Relaxed structures: I4/mmm In(110) on P43212 ZnP2(001)

9 cells of In(110) on 4 of ZnP2(001), with [1-1-1] along [100]; the film is strained by +1.5% and +0.6% in the plane and −1.9% along its normal. The learned potential PET-MAD placed the film on the substrate, for up to three pairs of terminations. DFT then relaxed up to 6 Å on each side of the interface, with the rest of the substrate held and the rest of the film rigid, and the same atoms of each slab alone.

The interface (In45P64Zn32), relaxed in r2SCAN+rVV10:
141
Lattice="10.0732 0 0 0 10.0732 0 0 0 40.96" pbc="T T F"
P 3.63 1.012 6.51
P 8.667 1.012 6.51
P 3.63 6.048 6.51
P 8.667 6.048 6.51
Zn 2.032 4.403 6.917
Zn 7.069 4.403 6.917
Zn 2.032 9.44 6.917
Zn 7.069 9.44 6.917
P 0.034 0.035 7.905
P 5.071 0.035 7.905
P 2.632 2.392 7.859
P 7.668 2.392 7.859
P 0.034 5.072 7.905
P 5.071 5.072 7.905
P 2.632 7.429 7.859
P 7.668 7.429 7.859
P 0.971 1.59 9.103
P 6.008 1.59 9.103
P 0.971 6.626 9.103
P 6.008 6.626 9.103
Zn 4.339 3.268 9.249
Zn 9.375 3.268 9.249
Zn 4.339 8.305 9.249
Zn 9.375 8.305 9.249
Zn 1.743 0.681 11.102
Zn 6.78 0.681 11.102
Zn 1.743 5.718 11.102
Zn 6.78 5.718 11.102
P 3.431 4.037 11.256
P 8.468 4.037 11.256
P 3.431 9.074 11.256
P 8.468 9.074 11.256
P 2.56 2.422 12.485
P 7.597 2.422 12.485
P 4.995 4.94 12.45
P 10.032 4.94 12.45
P 2.56 7.459 12.485
P 7.597 7.459 12.485
P 4.995 9.977 12.45
P 10.032 9.977 12.45
P 4.124 1.519 13.679
P 9.161 1.519 13.679
P 4.124 6.556 13.679
P 9.161 6.556 13.679
Zn 0.775 3.2 13.833
Zn 5.811 3.2 13.833
Zn 0.775 8.236 13.833
Zn 5.811 8.236 13.833
Zn 3.2 0.775 15.694
Zn 8.236 0.775 15.694
Zn 3.2 5.811 15.694
Zn 8.236 5.811 15.694
P 1.519 4.124 15.848
P 6.556 4.124 15.848
P 1.519 9.161 15.848
P 6.556 9.161 15.848
P 2.422 2.56 17.042
P 7.459 2.56 17.042
P 2.422 7.597 17.042
P 7.459 7.597 17.042
P 4.94 4.995 17.076
P 9.977 4.995 17.076
P 4.94 10.032 17.076
P 9.977 10.032 17.076
P 4.043 3.424 18.271
P 9.088 3.414 18.262
P 4.027 8.474 18.29
P 9.078 8.469 18.28
Zn 0.698 1.727 18.445
Zn 5.722 1.742 18.42
Zn 0.685 6.785 18.417
Zn 5.702 6.793 18.393
Zn 8.304 4.326 20.243
Zn 3.29 4.339 20.275
Zn 3.271 9.378 20.33
Zn 8.324 9.409 20.286
P 6.624 0.994 20.433
P 1.619 6.028 20.419
P 6.627 6.01 20.365
P 1.58 0.979 20.498
P 7.518 2.604 21.649
P 0.03 5.098 21.559
P 5.068 5.144 21.595
P 7.481 7.627 21.583
P 5.054 0.114 21.66
P 10.07 0.095 21.716
P 2.482 2.617 21.692
P 2.441 7.625 21.719
P 6.013 3.603 22.848
P 5.959 8.547 22.819
P 0.924 3.567 22.876
P 0.787 8.444 22.881
Zn 9.169 6.729 22.995
Zn 9.247 1.843 23.119
Zn 4.303 1.884 23.07
Zn 4.251 6.812 23.088
In 7.729 5.01 24.547
In 2.161 5.353 24.646
In 7.953 9.371 24.713
In 2.259 1.964 25.207
In 1.849 9.084 25.217
In 5.444 1.66 25.572
In 5.113 5.876 25.645
In 4.735 8.812 25.578
In 8.558 2.29 25.718
In 0.572 6.693 26.849
In 3.569 3.832 27.342
In 7.731 7.334 27.289
In 0.143 0.264 27.543
In 6.843 4.066 27.63
In 0.4 3.715 27.672
In 7.011 0.347 27.805
In 3.549 0.56 27.933
In 3.445 7.127 27.919
In 1.802 2.137 30.048
In 5.16 2.137 30.048
In 8.518 2.137 30.048
In 1.802 5.495 30.048
In 5.16 5.495 30.048
In 8.518 5.495 30.048
In 1.802 8.853 30.048
In 5.16 8.853 30.048
In 8.518 8.853 30.048
In 0.123 0.451 32.338
In 3.481 0.451 32.338
In 6.839 0.451 32.338
In 0.123 3.808 32.338
In 3.481 3.808 32.338
In 6.839 3.808 32.338
In 0.123 7.166 32.338
In 3.481 7.166 32.338
In 6.839 7.166 32.338
In 1.803 2.134 34.65
In 5.16 2.134 34.65
In 8.518 2.134 34.65
In 1.803 5.492 34.65
In 5.16 5.492 34.65
In 8.518 5.492 34.65
In 1.803 8.85 34.65
In 5.16 8.85 34.65
In 8.518 8.85 34.65

The strained slab of I4/mmm In(110) alone (In45), relaxed in r2SCAN+rVV10:
45
Lattice="10.0732 0 0 0 10.0732 0 0 0 22.4" pbc="T T F"
In 1.726 2.186 6.392
In 5.084 2.186 6.392
In 8.442 2.186 6.392
In 1.726 5.544 6.392
In 5.084 5.544 6.392
In 8.442 5.544 6.392
In 1.726 8.902 6.392
In 5.084 8.902 6.392
In 8.442 8.902 6.392
In 0.047 0.507 8.819
In 3.405 0.507 8.819
In 6.763 0.507 8.819
In 0.047 3.865 8.819
In 3.405 3.865 8.819
In 6.763 3.865 8.819
In 0.047 7.223 8.819
In 3.405 7.223 8.819
In 6.763 7.223 8.819
In 1.727 2.187 11.2
In 5.085 2.187 11.2
In 8.443 2.187 11.2
In 1.727 5.544 11.2
In 5.085 5.544 11.2
In 8.443 5.544 11.2
In 1.727 8.902 11.2
In 5.085 8.902 11.2
In 8.443 8.902 11.2
In 0.049 0.5 13.489
In 3.406 0.5 13.489
In 6.764 0.5 13.489
In 0.049 3.858 13.489
In 3.406 3.858 13.489
In 6.764 3.858 13.489
In 0.049 7.215 13.489
In 3.406 7.215 13.489
In 6.764 7.215 13.489
In 1.728 2.183 15.801
In 5.085 2.183 15.801
In 8.443 2.183 15.801
In 1.728 5.541 15.801
In 5.085 5.541 15.801
In 8.443 5.541 15.801
In 1.728 8.899 15.801
In 5.085 8.899 15.801
In 8.443 8.899 15.801
